Relaxed structures: P212121 KAs(001) on I-42d CuGaSe2(110)

3 cells of KAs(001) on 3 of CuGaSe2(110), with [010] along [1-11]; the film is strained by +2.6% and +0.3% in the plane and −0.8% along its normal. The learned potential PET-MAD placed the film on the substrate, for up to three pairs of terminations. DFT then relaxed up to 6 Å on each side of the interface, with the rest of the substrate held and the rest of the film rigid, and the same atoms of each slab alone.

The interface (48 As, 36 Cu, 36 Ga, 48 K and 72 Se atoms), relaxed in r2SCAN+rVV10:
240
Lattice="6.7912 0 0 0.2424 19.2926 0 0 0 60.48" pbc="T T F"
Se 3.39 2.473 7.377
Se 1.207 8.904 7.377
Se 5.816 15.335 7.377
Se 5.645 5.7 7.718
Se 3.462 12.131 7.718
Se 1.279 18.562 7.718
Ga 3.076 0.388 8.297
Cu 5.298 3.41 8.322
Ga 0.893 6.819 8.297
Cu 3.115 9.841 8.322
Ga 5.502 13.249 8.297
Cu 0.932 16.271 8.322
Cu 2.5 3.028 9.518
Cu 0.317 9.459 9.518
Cu 4.925 15.889 9.518
Ga 6.724 0.004 9.716
Se 0.097 2.422 9.731
Se 2.306 5.522 9.727
Ga 4.541 6.434 9.716
Se 4.706 8.853 9.731
Se 6.915 11.953 9.727
Ga 2.358 12.865 9.716
Se 2.523 15.284 9.731
Se 4.732 18.384 9.727
Se 3.437 2.401 11.662
Ga 5.724 3.226 11.686
Se 5.72 5.647 11.706
Cu 1.205 6.423 11.672
Se 1.254 8.832 11.662
Ga 3.541 9.657 11.686
Se 3.537 12.078 11.706
Cu 5.814 12.854 11.672
Se 5.863 15.263 11.662
Ga 1.358 16.087 11.686
Se 1.354 18.509 11.706
Cu 3.631 19.285 11.672
Se 2.343 5.639 13.65
Se 0.16 12.07 13.65
Se 4.769 18.501 13.65
Cu 0 0 13.665
Se 6.813 2.399 13.68
Ga 2.304 3.215 13.665
Cu 4.608 6.431 13.665
Se 4.63 8.83 13.68
Ga 0.121 9.646 13.665
Cu 2.425 12.862 13.665
Se 2.447 15.261 13.68
Ga 4.729 16.077 13.665
Ga 3.396 0 15.643
Cu 5.7 3.215 15.643
Se 5.721 5.615 15.628
Ga 1.213 6.431 15.643
Cu 3.517 9.646 15.643
Se 3.538 12.045 15.628
Ga 5.821 12.862 15.643
Cu 1.334 16.077 15.643
Se 1.355 18.476 15.628
Se 3.435 2.424 15.658
Se 1.252 8.855 15.658
Se 5.86 15.286 15.658
Ga 0 0 17.621
Se 0.039 2.424 17.606
Cu 2.304 3.215 17.621
Se 2.326 5.615 17.636
Ga 4.608 6.431 17.621
Se 4.647 8.855 17.606
Cu 0.121 9.646 17.621
Se 6.934 12.045 17.636
Ga 2.425 12.862 17.621
Se 2.465 15.286 17.606
Cu 4.729 16.077 17.621
Se 4.751 18.476 17.636
Cu 3.396 0 19.599
Se 3.417 2.399 19.583
Ga 5.7 3.215 19.599
Se 5.739 5.639 19.614
Cu 1.213 6.431 19.599
Se 1.234 8.83 19.583
Ga 3.517 9.646 19.599
Se 3.556 12.07 19.614
Cu 5.821 12.862 19.599
Se 5.842 15.261 19.583
Ga 1.334 16.077 19.599
Se 1.373 18.501 19.614
Cu 0 0 21.577
Se 6.813 2.399 21.592
Ga 2.304 3.215 21.577
Se 2.343 5.639 21.561
Cu 4.608 6.431 21.577
Se 4.63 8.83 21.592
Ga 0.121 9.646 21.577
Se 0.16 12.07 21.561
Cu 2.425 12.862 21.577
Se 2.447 15.261 21.592
Ga 4.729 16.077 21.577
Se 4.769 18.501 21.561
Se 5.721 5.615 23.539
Se 3.538 12.045 23.539
Se 1.355 18.476 23.539
Ga 3.396 0 23.555
Se 3.435 2.424 23.57
Cu 5.7 3.215 23.555
Ga 1.213 6.431 23.555
Se 1.252 8.855 23.57
Cu 3.517 9.646 23.555
Ga 5.821 12.862 23.555
Se 5.86 15.286 23.57
Cu 1.334 16.077 23.555
Se 2.513 15.3 25.407
Ga 0.049 0.094 25.512
Se 4.637 8.824 25.466
Se 0.19 11.992 25.51
Ga 2.441 12.901 25.491
Se 0.051 2.49 25.563
Se 2.346 5.556 25.558
Ga 4.622 6.388 25.551
Cu 6.901 9.572 25.601
Se 4.81 18.524 25.56
Cu 2.387 3.126 25.687
Cu 4.762 16.108 25.653
Ga 1.28 16.068 27.349
Ga 3.403 9.601 27.402
Se 5.774 5.606 27.541
Se 1.235 8.622 27.492
Se 3.544 12.04 27.475
Se 5.934 14.993 27.457
Se 1.446 18.511 27.47
Se 3.435 2.303 27.711
Ga 5.709 3.141 27.652
Cu 1.435 6.145 27.706
Cu 6.028 12.507 27.661
Cu 3.896 19.132 27.8
Ga 4.287 16.646 28.229
Ga 6.432 10.142 28.457
Cu 3.886 6.607 28.63
Cu 1.813 13.116 28.716
Cu 6.449 0.203 28.965
Se 2.458 15.318 29.288
Se 4.553 8.906 29.397
Se 6.815 2.421 29.667
Ga 2.422 3.171 29.872
Se 2.201 5.59 29.877
Se 6.907 12.041 29.896
Se 4.965 18.274 29.889
K 5.567 6.229 31.103
K 3.373 11.712 31.106
K 6.122 15.121 31.14
K 2.079 17.837 31.164
As 3.396 2.333 32.076
As 2.94 8.544 32.451
As 2.861 14.875 32.474
K 0.455 3.834 32.745
K 6.915 10.192 32.691
As 1.626 0.913 33.144
K 5.323 0.089 33.257
As 1.243 13.311 33.412
As 1.296 7.076 33.472
As 4.019 4.155 33.657
As 4.002 16.572 33.885
As 3.832 10.264 34.032
K 4.926 13.485 34.645
K 5.03 7.23 34.672
As 2.642 18.469 34.724
As 2.303 5.359 34.939
As 2.084 11.699 35.055
K 1.785 15.276 35.874
K 2.396 2.217 36.065
K 2.07 8.611 36.188
K 5.344 4.423 36.841
K 5.425 10.854 36.841
K 5.506 17.284 36.841
As 5.491 1.22 37.995
As 5.572 7.651 37.995
As 5.652 14.081 37.995
K 1.636 5.916 38.368
K 1.716 12.346 38.368
K 1.797 18.777 38.368
As 0.421 2.742 38.947
As 0.502 9.173 38.947
As 0.583 15.604 38.947
As 4.749 5.967 39.655
As 4.83 12.398 39.655
As 4.911 18.829 39.655
K 3.526 2.714 40.239
K 3.607 9.145 40.239
K 3.688 15.576 40.239
As 6.435 4.442 40.617
As 6.516 10.873 40.617
As 6.597 17.303 40.617
K 6.587 1.203 41.769
K 6.667 7.634 41.769
K 6.748 14.065 41.769
K 3.267 5.46 42.569
K 3.347 11.89 42.569
K 3.428 18.321 42.569
As 3.03 2.237 43.72
As 3.111 8.668 43.72
As 3.192 15.099 43.72
K 0.171 3.971 44.096
K 0.252 10.402 44.096
K 0.332 16.833 44.096
As 1.314 0.709 44.675
As 1.395 7.14 44.675
As 1.475 13.571 44.675
As 3.862 3.913 45.393
As 3.943 10.344 45.393
As 4.024 16.775 45.393
K 4.989 0.745 45.971
K 5.07 7.176 45.971
K 5.151 13.606 45.971
As 2.175 5.446 46.345
As 2.256 11.877 46.345
As 2.336 18.308 46.345
K 1.923 2.248 47.497
K 2.004 8.679 47.497
K 2.085 15.11 47.497
K 5.319 4.444 48.309
K 5.4 10.875 48.309
K 5.481 17.306 48.309
As 5.459 1.218 49.447
As 5.54 7.648 49.447
As 5.621 14.079 49.447
K 1.596 5.921 49.869
K 1.677 12.352 49.869
K 1.758 18.783 49.869
As 0.396 2.749 50.371
As 0.476 9.18 50.371
As 0.557 15.611 50.371
As 4.7 6.021 51.15
As 4.781 12.452 51.15
As 4.862 18.883 51.15
K 3.517 2.907 51.599
K 3.598 9.338 51.599
K 3.679 15.769 51.599
As 6.388 4.39 52.047
As 6.469 10.82 52.047
As 6.55 17.251 52.047
K 6.631 1.11 53.121
K 6.712 7.541 53.121
K 6.793 13.972 53.121

The strained slab of P212121 KAs(001) alone (48 As and 48 K atoms), relaxed in r2SCAN+rVV10:
96
Lattice="6.7912 0 0 0.2424 19.2926 0 0 0 35.84" pbc="T T F"
K 3.346 5.592 6.985
K 3.429 12.024 6.985
K 3.513 18.455 6.985
As 3.007 2.309 8.027
As 3.088 8.738 8.027
As 3.172 15.169 8.029
K 0.172 3.849 8.523
K 0.259 10.285 8.526
K 0.339 16.712 8.525
As 1.276 0.726 8.927
As 1.356 7.158 8.929
As 1.441 13.589 8.932
As 3.843 3.937 9.713
As 3.929 10.367 9.711
As 4.009 16.8 9.712
K 4.981 0.768 10.248
K 5.061 7.196 10.246
K 5.146 13.628 10.247
As 2.146 5.511 10.638
As 2.235 11.941 10.64
As 2.311 18.372 10.638
K 1.931 2.272 11.797
K 2.026 8.701 11.801
K 2.111 15.131 11.805
K 5.343 4.458 12.6
K 5.423 10.889 12.6
K 5.504 17.319 12.6
As 5.489 1.255 13.754
As 5.57 7.686 13.754
As 5.651 14.116 13.754
K 1.634 5.951 14.127
K 1.715 12.381 14.127
K 1.796 18.812 14.127
As 0.42 2.777 14.706
As 0.5 9.208 14.706
As 0.581 15.639 14.706
As 4.748 6.002 15.414
As 4.829 12.433 15.414
As 4.909 18.864 15.414
K 3.524 2.749 15.998
K 3.605 9.18 15.998
K 3.686 15.611 15.998
As 6.434 4.477 16.375
As 6.514 10.908 16.375
As 6.595 17.338 16.375
K 6.585 1.238 17.528
K 6.666 7.669 17.528
K 6.746 14.1 17.528
K 3.265 5.495 18.328
K 3.346 11.925 18.328
K 3.426 18.356 18.328
As 3.028 2.272 19.479
As 3.109 8.703 19.479
As 3.19 15.134 19.479
K 0.169 4.006 19.855
K 0.25 10.437 19.855
K 0.331 16.868 19.855
As 1.312 0.744 20.434
As 1.393 7.175 20.434
As 1.474 13.606 20.434
As 3.86 3.948 21.151
As 3.941 10.379 21.151
As 4.022 16.81 21.151
K 4.987 0.78 21.73
K 5.068 7.21 21.73
K 5.149 13.641 21.73
As 2.173 5.481 22.103
As 2.254 11.912 22.103
As 2.335 18.343 22.103
K 1.921 2.283 23.256
K 2.002 8.714 23.256
K 2.083 15.145 23.256
K 5.317 4.479 24.068
K 5.398 10.91 24.068
K 5.479 17.341 24.068
As 5.457 1.253 25.205
As 5.538 7.683 25.205
As 5.619 14.114 25.205
K 1.594 5.956 25.628
K 1.675 12.387 25.628
K 1.756 18.818 25.628
As 0.394 2.785 26.13
As 0.475 9.215 26.13
As 0.555 15.646 26.13
As 4.699 6.056 26.909
As 4.779 12.487 26.909
As 4.86 18.918 26.909
K 3.515 2.942 27.357
K 3.596 9.373 27.357
K 3.677 15.804 27.357
As 6.387 4.425 27.805
As 6.467 10.855 27.805
As 6.548 17.286 27.805
K 6.63 1.145 28.88
K 6.71 7.576 28.88
K 6.791 14.007 28.88
